Relaxed point defects in CaSiO3 (Pm-3m)

Each is one defect in a periodic cell, named by the atoms that it adds and removes. Nearby atoms may have rearranged, and its site needn't be the most stable one. Unless it was free, the lattice is the bulk crystal's, which may come from another functional.

N in place of one O atom (Ca16NO47Si16, atomic moments summing to 0.7 μB), loosely relaxed in r2SCAN:
80
Lattice="7.1417 7.1417 0 7.1417 0 -7.1417 0 7.1417 -7.1417" pbc="T T T"
O 10.713 12.389 -12.604
Si 8.948 8.915 -12.502
Si 12.506 12.486 -12.495
O 7.142 5.445 -12.381
O 10.72 9.015 -12.394
Ca 7.141 7.154 -10.689
O 5.413 8.927 -10.69
O 8.87 8.922 -10.689
Ca 7.142 10.683 -10.699
Ca 10.714 10.703 -10.702
O 9.037 12.48 -10.714
O 12.384 12.489 -10.712
Ca 10.711 14.266 -10.711
O 7.142 5.242 -9.035
O 3.566 8.806 -9.034
O 10.716 8.806 -9.034
O 7.142 12.378 -9.032
Si 5.353 5.348 -8.928
Si 8.931 5.349 -8.929
O 5.467 7.127 -8.924
O 8.816 7.128 -8.919
Si 5.345 8.916 -8.928
Si 8.938 8.917 -8.927
Si 12.489 8.915 -8.922
O 9.039 10.707 -8.917
O 12.389 10.706 -8.926
Si 8.93 12.486 -8.927
O 7.141 1.876 -8.815
O 3.57 5.455 -8.818
O 10.713 5.455 -8.818
O 7.141 9.022 -8.831
Ca 7.141 3.571 -7.17
O 1.95 8.916 -7.159
O 12.333 8.912 -7.16
O 5.468 5.349 -7.14
O 8.815 5.344 -7.14
Ca 3.576 7.13 -7.14
Ca 7.141 7.131 -7.146
Ca 10.708 7.13 -7.14
O 5.249 8.913 -7.142
O 9.034 8.917 -7.141
Ca 3.574 10.705 -7.148
Ca 7.141 10.703 -7.14
Ca 10.709 10.705 -7.148
O 5.471 12.496 -7.138
O 8.812 12.491 -7.139
N 7.141 1.709 -5.459
O 3.57 5.248 -5.462
O 7.142 8.816 -5.462
Si 5.335 1.775 -5.361
O 5.467 3.555 -5.363
O 8.816 3.554 -5.359
Si 1.777 5.343 -5.354
Si 5.361 5.349 -5.355
Si 8.922 5.348 -5.356
O 1.875 7.135 -5.358
O 9.031 7.13 -5.354
O 12.408 7.136 -5.353
Si 5.36 8.917 -5.355
Si 8.923 8.916 -5.354
O 5.46 10.703 -5.359
O 8.823 10.702 -5.355
O 3.563 1.873 -5.252
O 5.252 7.131 -5.35
O 7.142 5.447 -5.247
Ca 3.569 3.561 -3.56
O 5.246 5.334 -3.572
O 1.899 5.352 -3.572
Ca 3.572 7.125 -3.569
Ca 7.142 7.137 -3.57
O 5.466 8.922 -3.569
O 8.816 8.917 -3.569
Ca 7.142 10.696 -3.573
Si 1.794 1.774 -1.78
O 1.894 3.566 -1.789
O 5.244 3.564 -1.772
Si 5.353 5.344 -1.785
O 5.47 7.125 -1.796
O 8.813 7.126 -1.792
Ca 7.141 7.131 -0.037

P in place of one Si atom (Ca16O48PSi15, charge -1), loosely relaxed in r2SCAN:
80
Lattice="7.1417 7.1417 0 7.1417 0 -7.1417 0 7.1417 -7.1417" pbc="T T T"
Ca 7.242 7.201 -14.232
Si 12.501 12.486 -12.513
O 12.439 10.729 -12.412
O 8.815 6.922 -12.349
P 8.815 9.111 -12.347
O 5.315 5.448 -10.712
Ca 3.587 7.111 -10.692
Ca 7.141 7.109 -10.738
O 5.45 8.825 -10.703
Ca 10.753 10.715 -10.714
Ca 14.245 10.72 -10.69
O 8.954 12.348 -10.704
O 8.783 9.142 -10.643
O 8.943 7.147 -9.084
O 7.13 5.396 -8.971
O 10.704 8.944 -9.046
O 12.509 10.721 -9.013
O 7.111 1.764 -8.858
O 3.57 5.327 -8.895
Si 8.924 5.345 -8.94
O 10.702 5.338 -8.875
Si 5.342 5.367 -8.917
Si 5.342 8.91 -8.931
Si 8.916 8.935 -8.878
Si 12.496 8.912 -8.933
Si 8.922 12.494 -8.927
O 8.89 3.592 -8.831
O 5.311 7.13 -8.824
O 12.469 7.133 -8.831
O 7.134 8.895 -8.823
O 8.901 10.705 -8.769
Ca 3.582 3.606 -7.165
Ca 7.148 3.56 -7.189
O 1.74 5.445 -7.173
Ca 7.118 7.132 -7.158
Ca 10.746 7.115 -7.156
O 5.282 9.01 -7.168
Ca 7.107 10.737 -7.161
O 5.409 5.251 -7.146
O 8.872 5.486 -7.141
O 9.027 8.769 -7.131
O 12.374 9.016 -7.149
Ca 3.539 10.638 -7.14
O 5.365 12.405 -7.145
Ca 3.493 7.212 -7.041
O 12.589 7.137 -5.452
O 7.155 9.012 -5.472
O 9.019 10.683 -5.502
O 7.027 1.949 -5.421
O 8.977 3.642 -5.444
Si 1.768 5.279 -5.351
O 3.586 5.406 -5.409
Si 5.342 5.351 -5.367
O 10.7 5.442 -5.388
O 5.479 7.118 -5.443
Si 8.922 8.918 -5.362
Si 5.299 1.795 -5.347
O 5.216 3.576 -5.255
O 7.126 5.256 -5.305
Si 8.906 5.409 -5.34
O 10.694 8.815 -5.252
Si 5.412 8.93 -5.345
O 7.111 12.337 -5.327
O 8.821 7.143 -5.216
O 3.751 8.866 -5.227
Ca 3.562 3.58 -3.556
O 5.3 5.446 -3.563
Ca 3.533 7.144 -3.644
O 8.812 9.058 -3.599
Ca 7.041 3.626 -3.526
O 1.819 5.153 -3.549
Ca 7.106 7.114 -3.542
O 5.511 8.844 -3.547
O 3.587 1.809 -1.959
O 8.931 7.11 -1.985
Si 1.778 1.781 -1.862
O 5.363 3.575 -1.87
Si 5.334 5.367 -1.77
O 7.12 5.367 -1.824
O 1.876 1.67 -0.218

P in place of one Si atom (Ca16O48PSi15, atomic moments summing to 0.9 μB), loosely relaxed in r2SCAN:
80
Lattice="7.1417 7.1417 0 7.1417 0 -7.1417 0 7.1417 -7.1417" pbc="T T T"
Si 12.497 12.486 -12.506
O 8.832 6.995 -12.371
O 10.763 8.883 -12.397
P 8.844 9.097 -12.378
O 12.425 10.714 -12.419
O 5.308 5.441 -10.713
Ca 3.576 7.127 -10.693
Ca 7.139 7.099 -10.725
O 5.448 8.835 -10.718
O 8.823 9.089 -10.737
Ca 10.751 10.727 -10.692
Ca 14.254 10.712 -10.702
O 8.956 12.361 -10.722
O 8.939 7.154 -9.063
O 7.13 5.384 -8.962
O 10.694 8.943 -9.011
O 12.507 10.717 -9.005
O 7.119 1.765 -8.882
O 3.564 5.329 -8.891
Si 8.921 5.345 -8.938
O 10.701 5.343 -8.882
Si 5.342 5.366 -8.917
Si 5.345 8.914 -8.933
O 7.143 8.902 -8.858
Si 8.919 8.924 -8.869
Si 12.495 8.916 -8.932
Si 8.92 12.491 -8.931
O 8.898 3.581 -8.838
O 5.32 7.136 -8.836
O 12.47 7.139 -8.835
O 8.898 10.691 -8.821
O 1.853 8.832 -7.268
Ca 3.574 3.593 -7.151
Ca 7.133 3.572 -7.191
O 5.283 9.004 -7.155
Ca 3.561 10.677 -7.163
O 8.882 12.565 -7.166
O 5.281 1.871 -7.139
O 5.396 5.265 -7.139
O 8.878 5.462 -7.135
Ca 7.114 7.138 -7.149
Ca 10.737 7.126 -7.149
Ca 0.07 7.17 -7.117
Ca 3.506 7.18 -7.082
O 8.996 8.799 -7.126
Ca 7.118 10.727 -7.148
O 5.373 12.415 -7.14
O 8.987 3.565 -5.463
O 8.992 10.692 -5.473
O 5.445 0.006 -5.445
O 7.144 1.906 -5.421
Si 1.77 5.308 -5.352
Si 5.345 5.349 -5.36
O 3.579 5.382 -5.398
O 10.695 5.424 -5.394
O 5.421 7.132 -5.437
Si 5.365 8.932 -5.352
Si 8.914 8.925 -5.351
O 7.134 8.994 -5.435
Si 5.315 1.788 -5.35
O 5.28 3.56 -5.265
O 7.141 5.275 -5.316
Si 8.912 5.416 -5.347
O 10.7 8.844 -5.276
O 7.114 12.37 -5.324
O 8.842 7.148 -5.234
O 1.698 1.896 -3.586
Ca 3.561 3.575 -3.566
O 1.814 5.194 -3.553
O 5.309 5.438 -3.567
Ca 3.543 7.131 -3.617
O 5.436 8.846 -3.561
Ca 7.061 3.622 -3.52
Ca 7.11 7.136 -3.549
O 3.581 1.805 -1.915
O 5.362 3.573 -1.863
O 8.935 7.119 -1.936
Si 1.778 1.785 -1.825
Si 5.339 5.367 -1.773
O 7.127 5.369 -1.823

P in place of one Si atom (Ca16O48PSi15, charge +1), relaxed in HSE06:
80
Lattice="7.1417 7.1417 0 7.1417 0 -7.1417 0 7.1417 -7.1417" pbc="T T T"
O 8.933 8.915 -14.208
O 5.368 7.148 -12.5
O 8.922 7.213 -12.488
O 7.217 8.929 -12.504
P 8.927 8.925 -12.498
O 10.639 8.918 -12.492
O 8.932 10.634 -12.51
O 12.483 10.701 -12.497
Si 12.496 12.496 -12.499
O 8.921 8.932 -10.789
Ca 7.137 3.573 -10.71
Ca 3.574 7.135 -10.709
Ca 7.135 7.132 -10.707
O 5.37 8.923 -10.722
Ca 10.718 10.718 -10.706
O 8.927 12.479 -10.722
O 12.497 12.498 -10.716
O 7.15 1.782 -8.914
O 8.926 3.559 -8.91
Si 5.356 5.355 -8.928
O 7.144 5.356 -8.928
Si 8.927 5.354 -8.928
O 5.356 7.143 -8.926
O 8.927 7.148 -8.944
O 12.497 7.143 -8.926
Si 5.355 8.926 -8.928
O 7.149 8.924 -8.933
Si 8.927 8.924 -8.897
O 10.703 8.925 -8.941
Si 12.497 8.926 -8.927
O 8.925 10.701 -8.929
O 12.499 10.708 -8.93
O 7.144 12.497 -8.929
Si 8.927 12.495 -8.928
O 10.709 12.495 -8.927
O 5.36 1.786 -7.134
Ca 3.574 3.573 -7.147
Ca 7.135 3.575 -7.149
O 1.783 5.371 -7.134
O 5.358 5.352 -7.139
O 8.925 5.353 -7.134
Ca 3.578 7.132 -7.149
Ca 7.137 7.136 -7.145
Ca 10.716 7.136 -7.146
O 5.342 8.927 -7.134
O 8.93 8.918 -7.138
Ca 7.137 10.715 -7.146
O 5.357 12.493 -7.139
Si 5.327 1.783 -5.357
O 5.361 3.559 -5.354
Si 1.785 5.326 -5.357
O 7.15 5.34 -5.356
O 10.702 5.349 -5.358
O 0.007 5.359 -5.356
O 3.562 5.366 -5.357
Si 5.355 5.354 -5.357
Si 8.926 5.385 -5.357
O 5.352 7.147 -5.358
Si 5.384 8.924 -5.357
O 7.145 8.93 -5.362
Si 8.926 8.925 -5.357
O 10.708 8.922 -5.351
O 8.931 10.707 -5.365
O 8.922 7.144 -5.349
Ca 3.573 3.573 -3.568
Ca 7.135 3.576 -3.565
O 1.786 5.355 -3.579
O 5.354 5.356 -3.574
Ca 3.576 7.133 -3.564
Ca 7.138 7.136 -3.568
O 5.352 8.922 -3.58
O 8.922 8.934 -3.576
O 1.785 0.006 -1.786
Si 1.785 1.783 -1.815
O 3.561 1.784 -1.783
O 5.356 3.567 -1.789
O 3.568 5.353 -1.785
Si 5.356 5.354 -1.786
Ca 3.576 3.575 -0.007
Ca 7.134 7.133 -0.007

P in place of one Si atom (Ca16O48PSi15, atomic moments summing to 0.9 μB), loosely relaxed in HSE06:
80
Lattice="7.1417 7.1417 0 7.1417 0 -7.1417 0 7.1417 -7.1417" pbc="T T T"
Si 12.497 12.487 -12.509
O 8.832 6.998 -12.366
O 10.766 8.882 -12.393
P 8.84 9.096 -12.383
O 12.421 10.717 -12.415
O 5.308 5.442 -10.717
Ca 3.574 7.129 -10.691
Ca 7.136 7.093 -10.726
O 5.454 8.833 -10.716
O 8.821 9.091 -10.746
Ca 10.755 10.728 -10.693
Ca 14.257 10.709 -10.702
O 8.956 12.354 -10.719
O 8.936 7.157 -9.07
O 7.134 5.386 -8.965
O 10.693 8.945 -9.014
O 12.506 10.715 -9.008
O 7.118 1.763 -8.881
Si 8.924 5.346 -8.936
O 10.704 5.344 -8.882
Si 5.345 5.364 -8.919
Si 5.344 8.913 -8.93
O 7.143 8.899 -8.859
Si 8.918 8.925 -8.868
Si 12.495 8.915 -8.93
Si 8.923 12.494 -8.928
O 10.709 12.466 -8.895
O 8.898 3.584 -8.832
O 5.323 7.134 -8.84
O 12.469 7.138 -8.836
O 8.899 10.692 -8.822
O 1.852 8.828 -7.271
Ca 7.131 3.573 -7.196
O 1.74 5.428 -7.164
Ca 10.738 7.124 -7.151
O 5.281 9.004 -7.154
Ca 3.56 10.674 -7.163
O 5.282 1.873 -7.136
Ca 3.575 3.594 -7.149
O 5.397 5.26 -7.142
O 8.875 5.465 -7.133
Ca 7.109 7.136 -7.146
Ca 0.071 7.168 -7.119
Ca 3.504 7.183 -7.082
O 8.996 8.793 -7.126
Ca 7.115 10.728 -7.145
O 5.371 12.413 -7.143
O 8.983 3.562 -5.462
O 8.994 10.697 -5.477
O 5.447 0.009 -5.446
O 7.15 1.907 -5.418
O 3.578 5.383 -5.399
Si 5.343 5.351 -5.365
O 10.694 5.428 -5.391
O 5.421 7.133 -5.438
O 7.133 8.994 -5.437
Si 5.313 1.789 -5.347
O 5.285 3.56 -5.26
Si 1.769 5.312 -5.349
O 7.139 5.271 -5.311
Si 8.911 5.416 -5.345
O 10.701 8.842 -5.273
Si 5.366 8.933 -5.35
Si 8.913 8.929 -5.349
O 7.113 12.368 -5.322
O 8.84 7.148 -5.23
O 1.698 1.901 -3.583
Ca 3.558 3.576 -3.564
O 1.814 5.195 -3.551
O 5.314 5.436 -3.57
Ca 3.546 7.127 -3.618
O 5.434 8.844 -3.558
Ca 7.059 3.622 -3.514
Ca 7.11 7.141 -3.549
O 3.582 1.806 -1.918
O 5.364 3.572 -1.867
O 8.934 7.12 -1.942
Si 1.778 1.786 -1.825
Si 5.341 5.366 -1.775
O 7.129 5.367 -1.828

P in place of one Si atom (Ca16O48PSi15, charge -1), loosely relaxed in HSE06:
80
Lattice="7.1417 7.1417 0 7.1417 0 -7.1417 0 7.1417 -7.1417" pbc="T T T"
O 5.475 7.145 -12.606
Si 12.504 12.483 -12.515
O 12.434 10.73 -12.405
O 8.801 6.912 -12.335
P 8.743 9.134 -12.33
O 5.314 5.457 -10.718
Ca 3.59 7.102 -10.684
Ca 7.139 7.079 -10.726
O 5.483 8.813 -10.705
O 8.73 9.182 -10.653
Ca 10.753 10.702 -10.733
Ca 14.241 10.718 -10.69
O 8.955 12.322 -10.7
O 8.94 7.155 -9.114
O 10.697 8.954 -9.067
O 7.133 5.391 -8.978
O 12.513 10.717 -9.03
Si 8.931 5.345 -8.94
O 10.699 5.341 -8.869
Si 5.339 5.365 -8.917
Si 5.345 8.906 -8.93
Si 8.909 8.937 -8.875
Si 12.5 8.911 -8.936
Si 8.93 12.494 -8.928
O 10.715 12.456 -8.899
O 7.111 1.76 -8.85
O 8.895 3.593 -8.814
O 5.313 7.124 -8.82
O 12.46 7.139 -8.812
O 7.135 8.892 -8.797
O 8.893 10.702 -8.739
Ca 3.586 3.613 -7.174
Ca 7.15 3.571 -7.215
O 1.745 5.466 -7.177
Ca 7.116 7.13 -7.163
Ca 10.753 7.107 -7.152
O 5.276 9.017 -7.176
Ca 7.098 10.743 -7.163
O 5.416 5.227 -7.147
O 8.862 5.511 -7.141
Ca 0.115 7.199 -7.102
O 9.046 8.742 -7.13
O 12.372 9.035 -7.142
Ca 3.529 10.611 -7.124
O 5.363 12.398 -7.142
Ca 3.484 7.234 -7.005
O 8.961 3.645 -5.463
O 5.505 7.111 -5.459
O 7.158 9.024 -5.489
O 9.038 10.684 -5.524
O 7.051 1.978 -5.426
O 3.592 5.416 -5.413
Si 5.346 5.354 -5.368
O 10.698 5.45 -5.388
Si 8.924 8.917 -5.363
Si 5.296 1.799 -5.339
O 7.121 5.246 -5.294
Si 1.768 5.276 -5.35
Si 8.898 5.409 -5.336
Si 5.423 8.926 -5.346
O 7.113 12.316 -5.33
O 5.211 3.571 -5.232
O 8.81 7.14 -5.193
O 3.782 8.85 -5.226
O 10.697 8.797 -5.235
Ca 3.529 7.155 -3.657
O 1.663 1.938 -3.601
O 5.293 5.461 -3.558
Ca 3.561 3.584 -3.549
Ca 7.024 3.657 -3.501
O 1.823 5.128 -3.549
Ca 7.102 7.112 -3.533
O 5.531 8.833 -3.546
O 3.594 1.81 -1.983
O 8.935 7.106 -2.016
Si 1.783 1.777 -1.868
O 5.36 3.578 -1.879
Si 5.326 5.372 -1.765
O 7.117 5.376 -1.821
O 1.881 1.654 -0.233

One Ca vacancy (Ca15O48Si16), relaxed in r2SCAN:
79
Lattice="-7.1417 -7.1417 0 0 7.1417 7.1417 -7.1417 0 -7.1417" pbc="T T T"
Si -12.534 -5.392 -5.392
O -10.712 -5.356 -5.356
O -8.928 -3.572 -5.356
Si -8.892 -1.75 -5.392
O -7.142 -1.82 -5.322
O -5.322 0 -5.322
O -8.928 -5.356 -3.572
Ca -10.713 -3.571 -3.571
Ca -7.142 -3.571 -3.571
O -8.928 -1.786 -3.57
O -5.356 -1.786 -3.57
Ca -7.142 0 -3.61
Ca -3.571 0 -3.571
O -5.356 1.786 -3.57
O -7.142 -5.322 -1.82
O -8.928 -3.57 -1.786
O -5.356 -3.57 -1.786
O -10.712 -1.786 -1.786
Si -8.93 -1.789 -1.789
O -7.142 -1.783 -1.783
Si -5.353 -1.789 -1.789
O -3.572 -1.786 -1.786
O -8.925 0 -1.783
O -5.358 0 -1.783
O -1.82 0 -1.82
Si -8.93 1.789 -1.789
O -7.142 1.783 -1.783
Si -5.353 1.789 -1.789
O -3.572 1.786 -1.786
O -5.356 3.57 -1.786
Si -8.892 -5.392 -1.75
Si -12.534 -1.75 -1.75
O -5.322 -5.322 0
Ca -7.142 -3.61 0
Ca -3.571 -3.571 0
O -8.925 -1.783 0
O -5.358 -1.783 0
O -1.82 -1.82 0
Ca -10.752 0 0
Ca -7.142 0 0
Ca -3.532 0 0
O -8.925 1.783 0
O -5.358 1.783 0
O -1.82 1.82 0
Ca -7.142 3.61 0
Ca -3.571 3.571 0
O -5.322 5.322 0
Si -1.75 1.75 1.75
Si -5.392 5.392 1.75
O -5.356 -3.57 1.786
Si -8.93 -1.789 1.789
O -7.142 -1.783 1.783
Si -5.353 -1.789 1.789
O -3.572 -1.786 1.786
O -8.925 0 1.783
O -5.358 0 1.783
O -1.82 0 1.82
Si -8.93 1.789 1.789
O -7.142 1.783 1.783
Si -5.353 1.789 1.789
O -3.572 1.786 1.786
O 0 1.82 1.82
O -5.356 3.57 1.786
O -1.786 3.572 1.786
O -3.57 5.356 1.786
O -5.356 -1.786 3.57
Ca -7.142 0 3.61
Ca -3.571 0 3.571
O -5.356 1.786 3.57
O -1.786 1.786 3.572
Ca -3.571 3.571 3.571
Ca 0 3.571 3.571
O -1.786 5.356 3.57
O -5.322 0 5.322
O 0 5.322 5.322
Si -5.392 1.75 5.392
O -3.57 1.786 5.356
O -1.786 3.57 5.356
Si -1.75 5.392 5.392
